Relaxed point defects in SePSClZn4 (I-4)

Each is one defect in a periodic cell, named by the atoms that it adds and removes. Nearby atoms may have rearranged, and its site needn't be the most stable one. Unless it was free, the lattice is the bulk crystal's, which may come from another functional.

Zn in place of one P atom (Cl6P5S6Se6Zn25, charge +1), relaxed in r2SCAN:
48
Lattice="2.8097 -8.4292 -5.4507 2.8097 8.4292 -5.4507 8.4292 -2.8097 5.4507" pbc="T T T"
S 5.572 -2.883 -8.341
Zn 6.943 -1.442 -7.227
Zn 4.249 1.412 -7.21
Zn 4.459 -4.06 -6.663
Zn 5.556 -0.038 -5.727
Se 8.319 -2.62 -5.541
Se 2.865 2.598 -5.52
P 5.612 5.564 -5.46
P 5.655 -5.518 -5.405
Se 3.095 -2.506 -5.352
Se 8.177 2.51 -5.311
Zn 4.163 -6.793 -4.285
Zn 12.678 -4.405 -4.319
Zn 9.774 -1.036 -4.319
Zn 4.143 4.293 -4.293
Zn 7.109 -4.298 -4.154
Zn 4.588 -0.942 -3.653
Zn 6.675 0.865 -3.707
Cl 5.651 -8.418 -2.868
Cl 11.142 -2.796 -2.903
S 2.817 -5.563 -2.846
S 8.444 -5.538 -2.689
Cl 5.569 2.815 -2.663
Cl 11.234 2.764 -2.685
S 8.411 5.612 -2.711
Cl 5.702 -2.828 -2.585
S 8.469 -0.11 -2.629
S 2.807 0.051 -2.587
Zn 9.654 -9.805 -1.336
Zn 7.202 -6.844 -1.197
Zn 1.58 -1.392 -1.229
Zn 9.663 1.316 -1.231
Zn 7.19 4.33 -1.216
Zn 3.934 -4.449 -1.147
Zn 9.688 -4.283 -1.149
Zn 7.287 -1.442 -1.129
Zn 4.023 1.411 -1.143
P 8.52 -8.296 -0.051
Se 5.648 -0.007 0.027
P 8.375 2.781 -0.024
P 8.362 -2.967 0.143
Zn 10.011 -7.013 1.146
Zn 4.307 -1.67 1.197
Zn 6.812 -4.215 1.287
Zn 9.873 -1.725 1.297
Zn 6.976 1.595 1.337
Cl 8.461 0.051 2.732
Se 8.41 -2.778 5.399

Zn in place of one P atom (Cl6P5S6Se6Zn25, charge +3), relaxed in r2SCAN:
48
Lattice="2.8097 -8.4292 -5.4507 2.8097 8.4292 -5.4507 8.4292 -2.8097 5.4507" pbc="T T T"
S 5.529 -2.788 -8.227
Cl 8.378 0.024 -8.178
S 5.622 2.784 -8.166
Zn 7.164 -1.629 -7.129
Zn 4.412 -4.306 -6.796
Zn 4.356 1.419 -6.825
Zn 4.676 -0.953 -6.295
P 5.634 -5.631 -5.459
Se 8.387 -2.746 -5.45
Se 2.845 2.719 -5.447
P 5.592 5.662 -5.433
Zn 12.649 -4.359 -4.322
Zn 9.753 -1.079 -4.295
Zn 4.117 4.405 -4.29
Zn 4.149 -6.804 -4.224
Zn 7.078 -4.421 -4.232
Zn 3.849 -1.642 -3.715
Zn 7.402 1.711 -3.687
S 8.428 -5.585 -2.764
Cl 11.156 -2.818 -2.835
Cl 5.59 -2.761 -2.734
S 2.8 0.028 -2.697
S 8.427 -0.019 -2.712
Cl 5.595 2.77 -2.746
Zn 9.666 -9.85 -1.306
Zn 7.284 -6.91 -1.265
Zn 9.589 -4.205 -1.331
Zn 9.716 1.335 -1.254
Zn 3.895 -4.307 -1.183
Zn 1.555 -1.318 -1.22
Zn 7.235 -1.313 -1.176
Zn 4.029 1.298 -1.184
Zn 7.274 4.349 -1.193
P 8.473 -8.384 -0.056
Se 11.281 -5.6 -0.101
Se 11.221 -11.19 -0.014
Se 5.591 -5.616 -0.049
P 8.424 -2.825 0.007
Se 5.621 -0.01 0.04
P 8.42 2.768 -0.047
Zn 6.953 -4.004 1.245
Zn 4.319 -1.649 1.241
Zn 6.964 1.609 1.249
Zn 9.851 -1.619 1.27
Zn 9.807 -7.239 1.36
Cl 8.478 -5.647 2.728
S 5.633 -2.808 2.731
Cl 8.465 0.009 2.699

Zn in place of one P atom (Cl6P5S6Se6Zn25, charge -1), loosely relaxed in r2SCAN:
48
Lattice="2.8097 -8.4292 -5.4507 2.8097 8.4292 -5.4507 8.4292 -2.8097 5.4507" pbc="T T T"
S 5.467 2.874 -8.233
S 5.708 -2.631 -8.117
Zn 4.037 1.518 -6.892
Zn 7.415 -1.175 -6.684
Zn 4.612 -3.85 -6.505
Zn 5.377 -0.166 -6.171
P 5.581 5.559 -5.479
P 5.578 -5.556 -5.371
Se 8.501 -2.93 -5.438
Se 8.194 2.523 -5.383
Se 2.97 -2.536 -5.323
Zn 6.953 0.17 -4.415
Zn 3.951 -6.706 -4.297
Zn 9.868 -1.262 -4.26
Zn 12.689 -4.479 -4.2
Zn 7.061 -4.42 -4.062
Zn 4.122 4.427 -4.124
Zn 4.477 -0.446 -3.94
Cl 5.85 -8.417 -2.926
Cl 11.045 -2.91 -2.891
S 8.378 5.551 -2.776
S 8.47 -5.67 -2.698
S 8.492 -0.194 -2.715
Cl 11.177 2.762 -2.741
Cl 5.455 2.909 -2.666
Cl 5.701 -3.008 -2.591
S 2.684 0.149 -2.616
Zn 9.588 -9.898 -1.354
Zn 7.222 -1.504 -1.268
Zn 9.597 1.33 -1.317
Zn 7.192 4.161 -1.326
Zn 7.156 -6.948 -1.248
Zn 3.958 -4.41 -1.219
Zn 9.667 -4.298 -1.222
Zn 1.585 -1.373 -1.244
Zn 3.999 1.479 -1.215
P 8.461 -8.394 -0.06
Se 5.623 -0.021 -0.111
P 8.412 2.756 -0.023
Se 11.172 5.6 -0.034
P 8.352 -2.95 0.062
Se 11.112 0.025 0.078
Zn 9.953 -7.077 1.097
Zn 4.301 -1.654 1.141
Zn 6.797 -4.209 1.175
Zn 6.966 1.527 1.242
Zn 9.714 -1.605 1.302
Cl 8.314 -0.055 2.688

Zn in place of one P atom (Cl6P5S6Se6Zn25, charge -3), relaxed in r2SCAN:
48
Lattice="2.8097 -8.4292 -5.4507 2.8097 8.4292 -5.4507 8.4292 -2.8097 5.4507" pbc="T T T"
S 5.608 -2.708 -8.141
Zn 4.525 -3.901 -6.515
Zn 4.878 -0.557 -6.356
Zn 7.215 -1.079 -6.285
Zn 4.804 1.798 -6.194
P 5.578 -5.583 -5.402
Se 8.488 -2.954 -5.398
Se 14.013 -2.824 -5.423
P 11.198 -0.072 -5.441
Se 8.432 2.742 -5.362
P 5.623 5.59 -5.441
Se 2.785 -2.75 -5.332
Zn 6.537 0.739 -4.792
Zn 4.074 -6.766 -4.177
Zn 12.641 -4.488 -4.206
Zn 7.085 -4.477 -4.103
Zn 9.752 -1.276 -4.147
Zn 4.113 4.48 -4.112
Zn 4.655 -0.637 -3.957
Cl 5.832 -8.334 -2.909
Cl 11.033 -3.028 -2.905
S 8.402 -0.019 -2.794
S 8.411 5.596 -2.752
S 8.47 -5.713 -2.707
S 2.822 -5.505 -2.722
Cl 11.243 2.826 -2.702
Cl 5.802 -3.002 -2.577
S 2.75 0.073 -2.627
Cl 5.466 2.997 -2.587
Zn 9.601 1.276 -1.353
Zn 9.621 -9.898 -1.293
Zn 9.679 -4.311 -1.268
Zn 7.329 -1.357 -1.298
Zn 4.005 1.459 -1.254
Zn 7.211 4.195 -1.3
Zn 7.211 -6.966 -1.2
Zn 4.122 -4.286 -1.211
Zn 1.594 -1.366 -1.227
Se 5.631 -0.007 -0.097
P 8.43 2.734 -0.068
P 8.486 -2.823 0
Se 11.175 0.104 0.071
Zn 9.903 -7.259 1.16
Zn 6.959 -4.023 1.176
Zn 4.283 -1.579 1.208
Zn 9.944 -1.616 1.246
Zn 6.99 1.537 1.234
Cl 8.304 -0.077 2.698

Zn in place of one P atom (Cl6P5S6Se6Zn25, charge -2, atomic moments summing to 0.5 μB), loosely relaxed in r2SCAN:
48
Lattice="2.8097 -8.4292 -5.4507 2.8097 8.4292 -5.4507 8.4292 -2.8097 5.4507" pbc="T T T"
S 5.709 -2.635 -8.181
S 5.524 2.83 -8.193
Zn 7.221 -1.196 -6.585
Zn 4.363 1.451 -6.638
Zn 4.639 -3.708 -6.441
Zn 4.98 -0.673 -5.943
Se 8.499 -2.969 -5.464
P 11.222 -0.045 -5.496
P 5.546 -5.502 -5.379
Se 8.274 2.61 -5.401
Se 2.828 -2.627 -5.317
Zn 6.913 0.363 -4.639
Zn 4 -6.739 -4.273
Zn 12.655 -4.476 -4.221
Zn 9.822 -1.331 -4.229
Zn 4.13 4.456 -4.161
Zn 7.079 -4.424 -4.089
Zn 4.708 -0.155 -3.635
Cl 5.743 -8.419 -2.913
Cl 11.042 -3.021 -2.924
S 8.471 -0.149 -2.778
S 8.384 5.569 -2.798
S 8.437 -5.713 -2.72
Cl 11.182 2.78 -2.747
Cl 5.449 2.968 -2.652
Cl 5.73 -2.999 -2.594
S 2.652 0.184 -2.604
Zn 9.6 -9.886 -1.376
Zn 9.614 1.271 -1.354
Zn 4.044 -4.352 -1.275
Zn 9.65 -4.321 -1.281
Zn 7.242 -1.434 -1.308
Zn 7.23 4.162 -1.323
Zn 7.165 -6.986 -1.237
Zn 1.583 -1.361 -1.246
Zn 3.961 1.54 -1.218
P 2.797 -2.863 -0.065
Se 5.59 0.008 -0.127
P 8.435 2.711 -0.061
P 8.39 -2.897 -0.006
Se 11.168 5.608 -0.039
Se 11.177 0.042 0.051
Zn 9.913 -7.197 1.11
Zn 4.275 -1.627 1.141
Zn 6.871 -4.143 1.158
Zn 9.785 -1.592 1.232
Zn 6.975 1.528 1.233
Cl 8.285 -0.076 2.642

Cl in place of one Se atom (Cl13P12S12Se11Zn48, charge +1), relaxed in r2SCAN:
96
Lattice="-8.4292 -8.4292 -5.4507 8.4292 -8.4292 -5.4507 5.6194 -5.6194 10.9014" pbc="T T T"
Zn 1.461 -15.198 -9.522
S -0.005 -14.067 -8.165
Zn -1.204 -15.396 -6.659
Zn 1.226 -12.701 -6.692
P 0.005 -11.243 -5.454
P 5.63 -11.224 -5.483
P 0.01 -16.851 -5.418
Se -2.812 -14.038 -5.442
Se 2.828 -14.046 -5.433
Cl -8.424 -8.427 -5.446
Se -2.8 -8.428 -5.449
Zn 4.142 -18.048 -4.207
Zn 1.472 -15.642 -4.169
Zn -1.447 -12.442 -4.185
Zn 4.179 -12.431 -4.193
Zn -4.134 -10.028 -4.202
Zn 1.461 -10.034 -4.199
Zn -1.444 -6.83 -4.185
Zn 4.141 -6.829 -4.198
Zn 6.97 -10.089 -4.075
S 2.822 -16.861 -2.71
Cl 0.009 -14.047 -2.722
Cl 5.626 -14.044 -2.732
S -2.804 -11.232 -2.723
S 2.815 -11.24 -2.729
S 8.436 -11.221 -2.717
Cl 5.674 -8.453 -2.743
Cl -5.655 -8.411 -2.747
Cl 0.007 -8.435 -2.727
S -2.811 -5.62 -2.731
S 2.814 -5.616 -2.714
Zn 1.619 -18.223 -1.25
Zn -4.023 -12.599 -1.277
Zn 1.608 -12.593 -1.258
Zn -1.587 -9.884 -1.256
Zn 1.6 -6.985 -1.258
Zn 4.026 -15.497 -1.248
Zn 7.207 -12.594 -1.25
Zn 3.999 -9.914 -1.23
Zn 9.631 -9.881 -1.221
Zn -4.002 -6.955 -1.238
Zn -1.605 -4.294 -1.246
Zn 4.017 -4.254 -1.245
P 2.828 -19.677 0.038
Se 0.016 -16.866 -0.003
Se 5.634 -16.849 0.013
P 2.816 -14.042 0.005
P 8.435 -14.043 -0.002
Se -5.613 -11.24 -0.007
Se 0.006 -11.241 0
Se 5.627 -11.235 0.011
P -2.809 -8.435 -0.001
P 2.813 -8.43 0.006
Se 0 -5.625 -0.002
P 2.797 -2.801 0.035
Zn 1.365 -15.262 1.248
Zn -1.348 -12.852 1.219
Zn 9.89 -12.833 1.248
Zn 4.292 -18.441 1.263
Zn 6.981 -15.24 1.267
Zn 4.279 -12.84 1.257
Zn 1.356 -9.641 1.261
Zn 6.978 -9.638 1.274
Zn -1.355 -7.222 1.254
Zn 4.276 -7.225 1.257
Zn 1.332 -4.034 1.26
Cl 2.816 -16.864 2.732
Cl 8.435 -16.866 2.723
S 11.256 -14.065 2.719
S -0.004 -14.039 2.719
S 5.623 -14.047 2.732
Cl 2.812 -11.247 2.727
Cl 8.449 -11.245 2.738
S -0.005 -8.434 2.725
S 5.618 -8.436 2.732
Cl 2.796 -5.618 2.717
Cl -2.828 -11.287 2.753
Zn -1.129 -15.517 4.058
Zn 12.378 -12.583 4.063
Zn 4.419 -15.404 4.195
Zn 10.007 -15.394 4.19
Zn 1.243 -12.703 4.186
Zn 6.827 -12.686 4.193
Zn -1.204 -9.761 4.209
Zn 4.408 -9.786 4.194
Zn 1.201 -7.078 4.192
Zn 6.848 -7.086 4.181
Se 8.429 -14.043 5.448
P -0.004 -11.258 5.422
Se 2.801 -8.436 5.448
P 5.624 -5.625 5.421
P 5.619 -11.234 5.456
Zn 1.453 -10.043 6.696
Zn 7.102 -10.047 6.688
Zn 4.158 -6.824 6.661
Cl 5.642 -8.386 8.201

Cl in place of one S atom (Cl13P12S11Se12Zn48, charge +1), relaxed in r2SCAN:
96
Lattice="-8.4292 -8.4292 -5.4507 8.4292 -8.4292 -5.4507 5.6194 -5.6194 10.9014" pbc="T T T"
Zn 1.502 -15.444 -9.748
Cl 0.001 -14.054 -8.179
Zn 1.39 -12.567 -6.608
P 0.025 -16.873 -5.456
P -0.019 -11.239 -5.464
Se 2.827 -14.086 -5.443
P 5.619 -11.245 -5.449
Se 8.407 -8.455 -5.449
Se 2.811 -8.43 -5.447
Zn 4.15 -18.056 -4.204
Zn 1.435 -15.649 -4.159
Zn -1.443 -12.468 -4.193
Zn 4.167 -12.453 -4.188
Zn -4.125 -10.062 -4.228
Zn 7.086 -10.076 -4.18
Zn 1.438 -10.023 -4.198
Zn -1.441 -6.841 -4.2
Zn 4.129 -6.815 -4.188
Cl -0.001 -14.054 -2.757
S 2.805 -16.863 -2.72
Cl 5.595 -14.048 -2.729
S -2.796 -11.252 -2.734
S 8.431 -11.265 -2.722
S 2.797 -11.243 -2.739
Cl -5.629 -8.425 -2.738
Cl 0.009 -8.444 -2.739
Cl 5.639 -8.409 -2.717
S -2.784 -5.619 -2.728
S 2.79 -5.62 -2.725
Zn 1.597 -18.223 -1.256
Zn 4.018 -15.495 -1.277
Zn -4.018 -12.605 -1.269
Zn 1.601 -12.595 -1.259
Zn 7.209 -12.605 -1.251
Zn -1.588 -9.892 -1.261
Zn 3.984 -9.915 -1.25
Zn 9.624 -9.927 -1.26
Zn -3.973 -6.966 -1.265
Zn 1.589 -6.982 -1.259
Zn -1.583 -4.261 -1.251
Zn 3.985 -4.288 -1.259
Zn 7.048 -7.12 -1.16
Se 0.004 -16.859 -0.003
Se 5.635 -16.835 0.007
P 2.812 -14.053 -0.005
P 8.431 -14.052 0.007
Se -5.612 -11.244 -0.01
Se 0.006 -11.243 -0.002
Se 5.616 -11.238 -0.009
P -2.802 -8.439 -0.004
P 2.804 -8.434 -0.005
Se 0.004 -5.624 0.004
Se 5.596 -5.615 0.004
P 2.809 -2.814 -0.003
Zn 4.118 -18.278 1.165
Zn 1.323 -15.227 1.238
Zn -1.351 -12.84 1.244
Zn 4.267 -12.836 1.245
Zn 9.895 -12.837 1.247
Zn 6.969 -15.231 1.273
Zn 1.348 -9.635 1.26
Zn 6.977 -9.642 1.251
Zn -1.345 -7.229 1.251
Zn 4.243 -7.231 1.275
Zn 1.366 -4.032 1.257
Cl 2.829 -16.876 2.723
S -0.008 -14.044 2.73
S 5.623 -14.034 2.726
S 11.251 -14.034 2.728
Cl -2.821 -11.224 2.747
Cl 2.802 -11.247 2.72
Cl 8.439 -11.216 2.723
S -0.007 -8.436 2.737
S 5.622 -8.435 2.719
Cl 2.807 -5.638 2.722
Cl 8.422 -16.874 2.752
Zn -1.215 -15.42 4.18
Zn 4.429 -15.37 4.193
Zn 10.068 -15.363 4.22
Zn 1.217 -12.678 4.176
Zn 6.846 -12.685 4.19
Zn 12.465 -12.672 4.181
Zn -1.226 -9.794 4.191
Zn 4.409 -9.784 4.192
Zn 1.206 -7.084 4.205
Zn 6.827 -7.084 4.194
Se 2.812 -14.046 5.439
P 5.623 -11.24 5.443
P 5.62 -5.623 5.446
P 11.229 -11.261 5.461
P 0.012 -11.22 5.457
Se 2.816 -8.43 5.458
Zn 1.49 -10.039 6.712
Zn 7.07 -10.02 6.699
Zn 4.169 -6.828 6.711
Cl 5.628 -8.418 8.188

Se in place of one P atom (Cl12P11S12Se13Zn48, charge +1), relaxed in r2SCAN:
96
Lattice="-8.4292 -8.4292 -5.4507 8.4292 -8.4292 -5.4507 5.6194 -5.6194 10.9014" pbc="T T T"
Zn 1.337 -15.256 -9.686
S 0.003 -14.064 -8.181
Zn -1.342 -15.338 -6.814
Zn 1.198 -12.677 -6.726
Se 2.801 -14.046 -5.471
P -0.001 -11.231 -5.458
P 5.612 -11.241 -5.453
Se 2.815 -19.665 -5.429
Se -2.812 -8.429 -5.445
Zn 4.181 -18.052 -4.181
Zn -1.466 -12.419 -4.209
Zn 4.165 -12.45 -4.192
Zn -4.145 -10.051 -4.216
Zn 1.456 -10.022 -4.202
Zn 7.085 -10.038 -4.222
Zn -1.454 -6.83 -4.19
Zn 4.133 -6.801 -4.208
Zn 1.52 -15.531 -4.079
S 2.803 -16.863 -2.714
Cl 0.024 -14.089 -2.75
Cl 5.618 -14.047 -2.732
S -2.809 -11.24 -2.721
S 2.807 -11.241 -2.738
S 8.426 -11.234 -2.728
Cl -5.663 -8.453 -2.694
Cl 0.003 -8.433 -2.727
Cl 5.65 -8.407 -2.696
S -2.807 -5.617 -2.726
S 2.801 -5.623 -2.718
Zn 9.757 -9.948 -1.358
Zn -4.02 -12.598 -1.264
Zn 7.226 -12.617 -1.273
Zn -1.59 -9.883 -1.258
Zn 1.588 -6.976 -1.253
Zn -1.597 -4.26 -1.26
Zn 4.012 -4.263 -1.266
Zn 1.594 -18.198 -1.224
Zn 4.034 -15.501 -1.245
Zn 1.622 -12.569 -1.24
Zn 3.984 -9.902 -1.246
Zn -3.988 -6.96 -1.246
Se 0.002 -16.853 0.018
Se 5.618 -16.867 0.003
P 8.425 -14.058 -0.006
P 2.814 -14.047 -0.003
Se 0.001 -11.245 -0.004
Se 5.622 -11.247 -0.026
P -2.802 -8.428 0.002
P 2.801 -8.431 0.002
Se 8.423 -8.425 0.001
Se -0.004 -5.615 0.002
Se 5.608 -5.623 0.026
P 2.808 -2.813 -0.002
Zn 9.89 -12.869 1.24
Zn 1.355 -4.029 1.247
Zn 4.26 -18.454 1.251
Zn 6.967 -15.261 1.256
Zn 1.36 -15.244 1.267
Zn -1.348 -12.842 1.254
Zn 4.265 -12.843 1.259
Zn 1.348 -9.646 1.258
Zn -1.341 -7.221 1.256
Zn 4.239 -7.229 1.271
Zn 6.906 -9.762 1.36
Cl 2.81 -16.863 2.73
Cl 8.419 -16.861 2.723
S 5.614 -14.055 2.719
S 11.232 -14.053 2.725
S 0.003 -14.045 2.728
Cl -2.816 -11.233 2.72
Cl 2.817 -11.241 2.716
Cl 8.402 -11.206 2.699
S 0.002 -8.435 2.725
S 5.627 -8.425 2.727
Cl 2.808 -5.618 2.732
Zn -1.207 -15.411 4.18
Zn 4.399 -15.398 4.194
Zn 10.02 -15.407 4.191
Zn 1.213 -12.692 4.193
Zn 6.795 -12.72 4.214
Zn 12.444 -12.69 4.18
Zn -1.211 -9.786 4.19
Zn 4.398 -9.787 4.2
Zn 1.212 -7.085 4.192
Zn 6.822 -7.088 4.226
Se 8.43 -14.043 5.448
P 0.003 -11.236 5.449
P 11.237 -11.241 5.448
P 5.618 -11.234 5.454
Se 2.812 -8.429 5.45
P 5.614 -5.615 5.453
Zn 1.459 -10.027 6.705
Zn 7.072 -10.028 6.713
Zn 4.162 -6.832 6.71
Cl 5.619 -8.429 8.176
Se 5.612 -5.626 10.881

S in place of one P atom (Cl12P11S13Se12Zn48, charge +1), relaxed in r2SCAN:
96
Lattice="-8.4292 -8.4292 -5.4507 8.4292 -8.4292 -5.4507 5.6194 -5.6194 10.9014" pbc="T T T"
Zn 1.338 -15.26 -9.686
S 0.002 -14.091 -8.163
Zn -1.292 -15.403 -6.772
Zn 1.197 -12.683 -6.723
Se 2.789 -14.063 -5.472
P 0 -11.232 -5.458
P 5.605 -11.25 -5.454
Se 2.794 -19.651 -5.431
Se -2.81 -8.425 -5.444
Zn 4.178 -18.054 -4.183
Zn 4.157 -12.46 -4.194
Zn -1.471 -12.417 -4.211
Zn -4.147 -10.046 -4.215
Zn 1.458 -10.021 -4.203
Zn 7.075 -10.047 -4.22
Zn -1.452 -6.823 -4.195
Zn 4.133 -6.8 -4.21
Zn 1.465 -15.574 -4.146
Cl 0.022 -14.105 -2.771
S 2.767 -16.867 -2.742
Cl 5.612 -14.053 -2.728
S -2.814 -11.239 -2.722
S 2.808 -11.243 -2.739
S 8.423 -11.209 -2.706
Cl -5.677 -8.448 -2.679
Cl 0.003 -8.426 -2.725
Cl 5.667 -8.415 -2.685
S -2.804 -5.615 -2.726
S 2.804 -5.623 -2.714
Zn 4.002 -15.521 -1.257
Zn -4.031 -12.59 -1.263
Zn 7.225 -12.617 -1.272
Zn -1.592 -9.885 -1.257
Zn 9.716 -9.896 -1.312
Zn -1.594 -4.263 -1.256
Zn 4.025 -4.272 -1.259
Zn 1.592 -18.202 -1.225
Zn 1.626 -12.574 -1.244
Zn 3.984 -9.904 -1.246
Zn -3.983 -6.958 -1.246
Zn 1.588 -6.97 -1.245
Se 5.603 -16.875 -0.002
Se 0.004 -16.846 0.017
P 8.424 -14.066 -0.011
P 2.821 -14.045 -0.005
Se 0.003 -11.25 -0.01
Se 5.639 -11.226 -0.025
P -2.801 -8.429 0.003
P 2.801 -8.432 0.002
S 8.428 -8.43 -0.006
Se -0.001 -5.605 0.018
Se 5.633 -5.643 0.017
P 2.815 -2.817 0
Zn 6.96 -15.268 1.244
Zn 9.889 -12.873 1.235
Zn 4.266 -18.473 1.262
Zn 1.365 -15.239 1.267
Zn -1.348 -12.844 1.251
Zn 4.276 -12.835 1.253
Zn 6.958 -9.708 1.304
Zn 1.346 -9.648 1.255
Zn -1.341 -7.22 1.257
Zn 4.246 -7.229 1.263
Zn 1.354 -4.004 1.268
Cl 2.813 -16.869 2.731
Cl 8.418 -16.865 2.718
S 5.615 -14.057 2.715
S 11.231 -14.056 2.721
S 0.002 -14.045 2.728
Cl -2.82 -11.236 2.716
Cl 2.823 -11.242 2.711
Cl 8.407 -11.185 2.678
S -0.001 -8.44 2.725
S 5.654 -8.421 2.707
Cl 2.812 -5.617 2.73
Zn -1.202 -15.417 4.18
Zn 4.4 -15.398 4.195
Zn 10.02 -15.41 4.189
Zn 1.213 -12.691 4.193
Zn 6.794 -12.722 4.209
Zn 12.444 -12.695 4.179
Zn -1.215 -9.787 4.191
Zn 4.427 -9.783 4.183
Zn 1.215 -7.091 4.19
Zn 6.822 -7.077 4.223
Se 8.432 -14.044 5.446
P 0.001 -11.235 5.449
P 11.239 -11.244 5.448
Se 2.822 -8.437 5.438
P 5.626 -11.233 5.45
P 5.607 -5.608 5.451
Zn 1.463 -10.029 6.701
Zn 7.081 -10.029 6.711
Zn 4.16 -6.835 6.704
Cl 5.619 -8.431 8.174
Se 5.612 -5.635 10.882

P in place of one S atom (Cl12P13S11Se12Zn48, charge -1), relaxed in r2SCAN:
96
Lattice="-8.4292 -8.4292 -5.4507 8.4292 -8.4292 -5.4507 5.6194 -5.6194 10.9014" pbc="T T T"
Zn 1.324 -15.18 -9.622
P 0.008 -14.038 -8.174
Zn -1.132 -15.345 -6.719
Zn 1.143 -12.724 -6.717
P 5.623 -11.229 -5.451
Se 2.805 -19.661 -5.439
Se 2.82 -14.027 -5.42
P 0.017 -11.22 -5.414
Se -2.804 -8.434 -5.449
Se 2.813 -8.424 -5.445
Zn 4.162 -18.057 -4.189
Zn 1.462 -15.643 -4.206
Zn -1.46 -12.436 -4.196
Zn 4.168 -12.433 -4.186
Zn -4.178 -10.018 -4.185
Zn 1.467 -10.013 -4.174
Zn 7.082 -10.004 -4.206
Zn -1.475 -6.822 -4.189
Zn 4.189 -6.82 -4.194
S 2.807 -16.857 -2.727
Cl -0.006 -14.049 -2.705
Cl 5.638 -14.033 -2.722
S -2.818 -11.235 -2.719
S 2.812 -11.235 -2.705
S 8.428 -11.218 -2.72
Cl -5.579 -8.466 -2.701
Cl 5.575 -8.468 -2.74
Cl -0.008 -8.407 -2.702
S -2.83 -5.62 -2.722
S 2.821 -5.616 -2.722
Zn 1.584 -18.215 -1.279
Zn 4.025 -15.504 -1.264
Zn 1.594 -12.593 -1.253
Zn 7.224 -12.578 -1.257
Zn -1.613 -9.881 -1.251
Zn 4.031 -9.864 -1.266
Zn 1.605 -6.959 -1.252
Zn -1.617 -4.27 -1.256
Zn -4.028 -12.582 -1.248
Zn 9.634 -9.855 -1.244
Zn -4.046 -6.97 -1.242
Zn 4.041 -4.269 -1.239
P 2.797 -19.645 -0.025
Se 5.61 -16.851 -0.027
P 2.802 -14.054 -0.006
P 8.423 -14.04 0
Se -0.003 -11.232 0.003
Se 5.612 -11.243 0.004
P -2.809 -8.418 0.007
P 2.807 -8.422 0.005
P 8.408 -8.432 0.033
Se 0.001 -5.608 0.005
Se 5.615 -5.625 0.036
P 2.807 -2.81 0.001
Zn 6.97 -15.277 1.244
Zn 4.267 -12.857 1.249
Zn 4.307 -18.527 1.275
Zn 1.365 -15.276 1.267
Zn -1.354 -12.838 1.251
Zn 9.889 -12.844 1.254
Zn 1.35 -9.629 1.258
Zn 6.962 -9.644 1.274
Zn -1.348 -7.212 1.255
Zn 4.259 -7.206 1.266
Zn 1.347 -3.997 1.268
Cl 2.758 -16.817 2.748
Cl 8.47 -16.811 2.707
S -0.001 -14.054 2.711
S 5.613 -14.068 2.721
S 11.24 -14.047 2.727
Cl 8.407 -11.267 2.727
Cl -2.809 -11.241 2.709
Cl 2.825 -11.239 2.712
S 0.001 -8.426 2.723
S 5.602 -8.433 2.738
Cl 2.795 -5.612 2.744
Zn -1.214 -15.401 4.195
Zn 4.41 -15.433 4.196
Zn 10.019 -15.41 4.181
Zn 1.222 -12.707 4.179
Zn 6.813 -12.72 4.198
Zn 12.448 -12.694 4.21
Zn -1.214 -9.781 4.201
Zn 4.4 -9.786 4.203
Zn 1.198 -7.075 4.2
Zn 6.817 -7.077 4.198
Se -2.793 -14.049 5.43
P 0.015 -11.253 5.416
Se 8.419 -8.432 5.446
P 5.614 -11.249 5.452
Se 2.803 -8.43 5.452
P 5.611 -5.616 5.451
Zn 1.422 -10.028 6.709
Zn 7.082 -10.043 6.701
Zn 4.154 -6.826 6.708
Cl 5.614 -8.446 8.162
